Relaxed structures: P4bm Ba2TiSi2O8(100) on Fm-3m CaF2(111)

2 cells of Ba2TiSi2O8(100) on 7 of CaF2(111), with [01-1] along [2-31]; the film is strained by +3.0% and −1.6% in the plane and −0.9% along its normal. The learned potential PET-MAD placed the film on the substrate, for up to three pairs of terminations. DFT then relaxed up to 6 Å on each side of the interface, with the rest of the substrate held and the rest of the film rigid, and the same atoms of each slab alone.

The interface (20 Ba, 42 Ca, 84 F, 80 O, 20 Si and 10 Ti atoms), relaxed in r2SCAN+rVV10:
256
Lattice="-1.9187 9.9698 0 -7.6747 -6.6465 0 0 0 53.76" pbc="T T F"
F -5.752 -3.321 6.64
F -7.67 0.002 6.64
F -3.833 0.002 6.64
F -9.589 3.325 6.64
F -5.752 3.325 6.64
F -1.914 3.325 6.64
F -3.833 6.649 6.64
Ca -7.673 -2.217 7.449
Ca -3.835 -2.217 7.449
Ca -5.754 1.106 7.449
Ca -1.917 1.106 7.449
Ca -7.673 4.429 7.449
Ca -3.835 4.429 7.449
Ca -1.917 7.753 7.449
F -7.67 -4.431 8.239
F -5.752 -1.108 8.239
F -1.914 -1.108 8.239
F -7.67 2.216 8.239
F -3.833 2.216 8.239
F -5.752 5.539 8.239
F -1.914 5.539 8.239
F -7.674 -2.216 9.782
F -3.837 -2.216 9.782
F -5.756 1.107 9.782
F -1.918 1.107 9.782
F -7.674 4.431 9.782
F -3.837 4.43 9.782
F -1.918 7.754 9.782
Ca -7.678 -4.432 10.566
Ca -5.76 -1.108 10.566
Ca -1.922 -1.108 10.566
Ca -7.678 2.215 10.566
Ca -3.841 2.215 10.566
Ca -5.76 5.538 10.566
Ca -1.922 5.538 10.566
F -5.756 -3.325 11.354
F -7.675 -0.002 11.354
F -3.837 -0.002 11.354
F -5.756 3.322 11.354
F -1.919 3.322 11.354
F -3.837 6.645 11.354
F -1.919 9.968 11.354
F -7.675 -4.431 12.925
F -5.756 -1.108 12.925
F -1.919 -1.108 12.925
F -7.675 2.216 12.925
F -3.837 2.216 12.925
F -5.756 5.539 12.925
F -1.919 5.539 12.925
Ca -5.756 -3.323 13.709
Ca -7.675 0 13.709
Ca -3.837 0 13.709
Ca 0 0 13.709
Ca -5.756 3.323 13.709
Ca -1.919 3.323 13.709
Ca -3.837 6.646 13.709
F -7.675 -2.216 14.492
F -3.837 -2.216 14.492
F -5.756 1.108 14.492
F -1.919 1.108 14.492
F -7.675 4.431 14.492
F -3.837 4.431 14.492
F -1.919 7.754 14.492
F -5.756 -3.323 16.059
F -7.675 0 16.059
F -3.837 0 16.059
F 0 0 16.059
F -5.756 3.323 16.059
F -1.919 3.323 16.059
F -3.837 6.646 16.059
Ca -7.675 -2.216 16.842
Ca -3.837 -2.216 16.842
Ca -5.756 1.108 16.842
Ca -1.919 1.108 16.842
Ca -7.675 4.431 16.842
Ca -3.837 4.431 16.842
Ca -1.919 7.754 16.842
F -7.675 -4.431 17.625
F -5.756 -1.108 17.625
F -1.919 -1.108 17.625
F -7.675 2.216 17.625
F -3.837 2.216 17.625
F -5.756 5.539 17.625
F -1.919 5.539 17.625
F -7.676 -2.215 19.189
F -3.824 -2.23 19.201
F -5.769 1.14 19.192
F -1.921 1.084 19.195
F -7.682 4.432 19.205
F -3.836 4.44 19.185
F -1.922 7.764 19.178
Ca -5.782 -1.091 19.909
Ca -7.692 -4.466 19.977
Ca -1.918 -1.145 20.021
Ca -3.846 2.234 19.952
Ca -7.69 2.255 19.992
Ca -1.895 5.534 19.983
Ca -5.726 5.551 19.992
F -5.765 -3.316 20.719
F -3.858 -0.019 20.704
F -7.704 0.072 20.744
F -1.919 3.305 20.728
F -5.751 3.384 20.815
F -3.746 6.617 20.802
F -1.975 9.917 20.817
F -5.881 -1.063 22.189
F -3.824 2.19 22.238
F -7.713 -4.483 22.297
F -7.646 2.309 22.343
F -5.698 5.709 22.338
F -1.706 5.383 22.37
F -2.113 -1.197 22.509
Ca -5.717 -3.193 22.99
Ca -3.978 0.08 22.98
Ca -7.642 0.113 23.08
Ca -1.898 3.213 23.08
Ca -9.575 3.275 23.233
Ca -5.775 3.422 23.201
Ca -3.693 6.458 23.222
F -1.876 7.665 23.712
F -3.753 4.237 23.812
F -7.62 4.701 23.823
F -5.77 1.188 23.873
F -2.089 1.051 24.108
F -7.59 -2.634 24.235
F -4.572 -1.611 24.345
O -4.63 6.529 25.253
O -9.146 3.166 25.444
Ba -2.614 -0.979 26.148
Ba -6.601 -4.328 26.224
Si -4.88 5.612 26.53
O -6.173 4.676 26.572
Si -8.905 2.205 26.703
O -7.434 1.467 26.936
O -3.546 4.745 27.008
O -2.414 7.831 26.956
O -5.185 6.79 27.782
Ti -6.692 -0.006 27.918
O -5.017 -1.103 28.047
O -1.156 2.209 28.045
Ti -2.838 3.321 27.966
O -9.004 3.405 27.958
O -7.872 -1.159 28.159
O -4.077 2.207 28.202
O -5.733 -3.631 28.713
Si -4.535 -2.576 28.686
O -1.95 -0.251 28.756
Si -0.716 0.757 28.759
Ba -6.561 3.717 29.05
Ba -2.913 7.157 29.324
O -6.634 0.912 29.548
O -2.773 4.241 29.579
O -7.781 -5.599 30.241
O -3.883 -2.329 30.175
Ba -7.633 -2.862 30.481
Ba -3.837 0.458 30.474
O -8.651 -0.194 30.993
Si -7.483 0.872 30.959
O -4.825 3.139 30.98
Si -3.645 4.191 30.969
O -7.924 2.388 31.335
O -4.086 5.711 31.335
Ti -7.589 -6.524 31.994
Ti -3.751 -3.201 31.994
O -6.274 0.427 31.993
O -2.437 3.75 31.993
O -6.926 5.63 31.994
O -3.089 8.953 31.994
O -4.566 -1.485 32.653
O -0.728 1.839 32.653
O -7.201 -1.846 33.055
Si -5.99 -0.813 33.071
O -3.364 1.477 33.055
Si -2.152 2.51 33.071
Ba -5.829 2.776 33.485
Ba -1.992 6.099 33.485
O -8.645 3.312 33.745
O -4.807 6.635 33.745
O -5.768 -0.013 34.472
O -1.93 3.31 34.472
Ba -6.789 -3.872 34.731
Ba -2.951 -0.549 34.731
Si -8.867 2.511 35.145
Si -5.03 5.834 35.145
O -6.24 4.8 35.161
O -2.403 8.123 35.161
O -7.444 1.839 35.565
O -3.607 5.162 35.565
O -7.234 -6.22 36.224
O -3.396 -2.897 36.224
O -7.889 -1.012 36.223
Ti -6.63 0.123 36.222
O -4.051 2.311 36.223
Ti -2.792 3.446 36.222
O -5.045 -0.934 36.881
O -1.207 2.389 36.881
O -5.761 -3.51 37.29
Si -4.583 -2.439 37.303
O -1.923 -0.186 37.29
Si -0.745 0.885 37.303
Ba -6.761 3.845 37.723
Ba -2.924 7.168 37.723
O -6.642 0.997 37.971
O -2.804 4.32 37.971
O -7.602 -5.649 38.707
O -3.764 -2.326 38.707
Ba -7.723 -2.8 38.953
Ba -3.885 0.523 38.953
O -8.638 -0.187 39.387
Si -7.46 0.885 39.374
O -4.801 3.137 39.387
Si -3.623 4.208 39.374
O -7.924 2.388 39.796
O -4.086 5.711 39.796
Ti -7.589 -6.524 40.455
Ti -3.751 -3.201 40.455
O -6.274 0.427 40.454
O -2.437 3.75 40.454
O -6.926 5.63 40.455
O -3.089 8.953 40.455
O -4.566 -1.485 41.114
O -0.728 1.839 41.114
O -7.215 -1.843 41.441
O -3.377 1.48 41.441
Si -6.006 -0.827 41.484
Si -2.169 2.496 41.484
Ba -5.888 2.868 41.995
Ba -2.051 6.191 41.995
O -8.636 3.14 42.241
O -4.799 6.464 42.241
O -5.827 0.009 42.883
O -1.989 3.333 42.883
Ba -6.823 -3.778 43.187
Ba -2.986 -0.455 43.187
Si -8.992 2.571 43.742
O -6.344 4.83 43.746
Si -5.155 5.895 43.742
O -2.506 8.154 43.746
O -8.049 -0.947 44.261
O -4.212 2.377 44.261
O -7.607 1.914 44.431
O -3.77 5.237 44.431
O -7.552 -6.007 44.542
O -3.715 -2.684 44.542
Ti -6.753 0.082 44.506
Ti -2.916 3.405 44.506
O -5.434 -0.821 45.511
O -1.597 2.502 45.511
O -6.055 -3.392 45.594
O -2.217 -0.069 45.594
Si -4.865 -2.348 45.824
Si -1.028 0.975 45.824
Ba -7.323 4.374 46.373
Ba -3.485 7.697 46.373
O -7.783 -5.971 47.09
O -3.946 -2.648 47.09

The strained slab of P4bm Ba2TiSi2O8(100) alone (20 Ba, 80 O, 20 Si and 10 Ti atoms), relaxed in r2SCAN+rVV10:
130
Lattice="-1.9187 9.9698 0 -7.6747 -6.6465 0 0 0 35.84" pbc="T T F"
O -9.01 3.171 7.074
O -5.139 6.502 7.062
Ba -6.411 -4.491 7.809
Ba -2.549 -1.168 7.797
Si -8.841 2.214 8.338
Si -5.001 5.542 8.326
O -7.404 1.432 8.628
O -6.213 4.524 8.553
O -3.572 4.748 8.627
O -2.369 7.833 8.575
Ti -6.68 0.012 9.635
Ti -2.845 3.336 9.636
O -8.996 3.401 9.617
O -5.16 6.726 9.608
O -4.992 -1.106 9.71
O -1.154 2.217 9.708
O -7.877 -1.126 9.894
O -4.045 2.202 9.899
O -5.775 -3.592 10.395
Si -4.55 -2.568 10.402
O -1.94 -0.267 10.395
Si -0.715 0.757 10.405
Ba -6.694 3.83 10.977
Ba -2.871 7.166 10.996
O -6.623 0.935 11.258
O -2.785 4.261 11.258
O -7.779 -5.618 11.906
O -3.936 -2.297 11.902
Ba -7.664 -2.846 12.151
Ba -3.828 0.477 12.151
O -8.653 -0.185 12.693
Si -7.481 0.876 12.658
O -4.816 3.138 12.692
Si -3.643 4.2 12.658
O -7.929 2.394 13.032
O -4.091 5.717 13.032
Ti -7.594 -6.518 13.691
O -5.013 -4.334 13.691
Ti -3.756 -3.195 13.691
O -1.175 -1.01 13.691
O -6.279 0.433 13.691
O -2.442 3.756 13.691
O -4.571 -1.479 14.35
O -0.733 1.845 14.35
O -7.206 -1.84 14.752
Si -5.995 -0.807 14.769
O -3.369 1.483 14.752
Si -2.157 2.516 14.769
Ba -5.834 2.782 15.182
Ba -1.997 6.105 15.182
O -8.65 3.318 15.442
O -4.812 6.641 15.442
O -5.773 -0.007 16.169
O -1.935 3.317 16.169
Ba -6.794 -3.866 16.428
Ba -2.956 -0.543 16.428
Si -8.873 2.517 16.842
Si -5.035 5.84 16.842
O -6.245 4.806 16.858
O -2.408 8.129 16.858
O -7.449 1.845 17.262
O -3.612 5.168 17.262
O -7.239 -6.214 17.921
O -3.401 -2.891 17.921
O -7.894 -1.006 17.92
Ti -6.635 0.129 17.919
O -4.057 2.317 17.92
Ti -2.797 3.452 17.919
O -5.05 -0.928 18.578
O -1.212 2.395 18.578
O -5.766 -3.504 18.987
Si -4.588 -2.433 19
O -1.928 -0.18 18.987
Si -0.75 0.891 19
Ba -6.766 3.851 19.421
Ba -2.929 7.175 19.421
O -6.647 1.003 19.668
O -2.809 4.326 19.668
O -7.607 -5.643 20.404
O -3.769 -2.32 20.404
Ba -7.728 -2.794 20.65
Ba -3.89 0.529 20.65
O -8.643 -0.18 21.084
Si -7.465 0.891 21.071
O -4.806 3.143 21.084
Si -3.628 4.214 21.071
O -7.929 2.394 21.493
O -4.091 5.717 21.493
Ti -7.594 -6.518 22.152
O -5.013 -4.334 22.152
Ti -3.756 -3.195 22.152
O -1.175 -1.01 22.152
O -6.279 0.433 22.151
O -2.442 3.756 22.151
O -4.571 -1.479 22.811
O -0.733 1.845 22.811
O -7.22 -1.837 23.138
O -3.383 1.486 23.138
Si -6.011 -0.821 23.181
Si -2.174 2.502 23.181
Ba -5.893 2.874 23.693
Ba -2.056 6.197 23.693
O -8.641 3.146 23.938
O -4.804 6.47 23.938
O -5.832 0.016 24.581
O -1.994 3.339 24.581
Ba -6.828 -3.772 24.884
Ba -2.991 -0.449 24.884
Si -8.997 2.577 25.439
O -6.349 4.836 25.443
Si -5.16 5.901 25.439
O -2.511 8.16 25.443
O -8.055 -0.941 25.958
O -4.217 2.383 25.958
O -7.612 1.92 26.128
O -3.775 5.243 26.128
O -7.557 -6.001 26.239
O -3.72 -2.678 26.239
Ti -6.758 0.088 26.203
Ti -2.921 3.411 26.203
O -5.439 -0.815 27.208
O -1.602 2.508 27.208
O -6.06 -3.386 27.291
O -2.222 -0.063 27.291
Si -4.871 -2.342 27.521
Si -1.033 0.981 27.521
Ba -7.328 4.38 28.07
Ba -3.491 7.703 28.07
O -7.788 -5.965 28.787
O -3.951 -2.641 28.787
